Crystal record: Ti2PdAl3 (R-3m)

This crystal was built from Zr2PdAl3 (R-3m; itself a constructed crystal) by replacing Zr by Ti.

Structure relaxed by r2SCAN in our DFT code. Also run on that structure: PBEsol+SOC (VASP). Relaxed separately: the hybrid HSE06 (our DFT code) and PBEsol (our DFT code).

Computing times, on virtual CPUs of a shared AMD EPYC server
Method | k-points | One run
r2SCAN (our DFT code) | 8×8×8 | 73 s on 1 CPU
PBEsol (our DFT code) | 8×8×8 | 47 s on 1 CPU
PBEsol+SOC (VASP) | 8×8×8 | not given
MS1 (VASP) | 8×8×8 | not given
r2SCAN+D3(BJ) (our DFT code) | 8×8×8 | 48 s on 1 CPU
HSE06 (our DFT code) | 7×7×7 | 82 s on 6 CPUs
HSE12s (our DFT code) | 7×7×7 | 88 s on 6 CPUs
PBEsol+DMFT (w2dynamics) | 10×10×10 | not given
One run is the wall time to compute the 6-atom cell from scratch, at fixed geometry with those k-points, plus any analysis of its bands, orbitals and charges, which differs between methods. DMFT's k-points and times are for primitive cells, which can have fewer atoms, and one run covers its bands and all the iterations of its loop.

r2SCAN tends to overstate a metal's moments. HSE06 tends to make a metal's bands too wide and its moments too large, so a GGA is often nearer to measurement. The density of states is a broadened average over interpolated bands, and can be 20% or more from the value at the Fermi level itself. The spins were started parallel, and another order may lie lower.

The crystal is trigonal (R-3m). Its primitive cell in extended XYZ format, in Å:
6
Lattice="1.502 4.0327 -2.6015 -3.004 4.0327 0 1.502 4.0327 2.6015" pbc="T T T"
Al 0.751 2.016 1.301
Al 0.751 2.016 -1.301
Al -1.502 2.016 0
Ti 0 4.589 0
Ti 0 7.509 0
Pd 0 0 0

Formation energy (eV/atom): r2SCAN gives −0.624, HSE06 gives −0.658, PBEsol gives −0.550
Spin moment per atom (μB): r2SCAN gives 0.39, HSE06 gives 0.43, PBEsol gives 0.14, PBEsol+SOC gives 0.26
Volume per atom (Å³): r2SCAN gives 15.76, HSE06 gives 15.74, PBEsol gives 15.47
Bulk modulus (GPa): PBEsol gives 124
Density of states at E_F (states/eV per atom): r2SCAN gives 0.48, HSE06 gives 0.34, PBEsol gives 1.02, PBEsol+SOC gives 0.89
Shear modulus (GPa): PBEsol gives 86
Debye temperature from elasticity (K): PBEsol gives 544

It has no band gap in r2SCAN, and the states at the Fermi level are mainly Ti d. It has none in HSE06 or HSE12s either. The force field EAM disagrees on the shear modulus, giving 29 GPa. Dynamical mean-field theory (PBEsol+DMFT in w2dynamics; U = 3.7 eV and J = 0.57 eV on Ti d) describes the paramagnet at 600 K. Such results depend on U and J. The paramagnet is a Fermi liquid. It has a mass enhancement of 1.4 and no large unscreened d moment.

At 0 K, r2SCAN finds no imaginary vibration at the zone centre.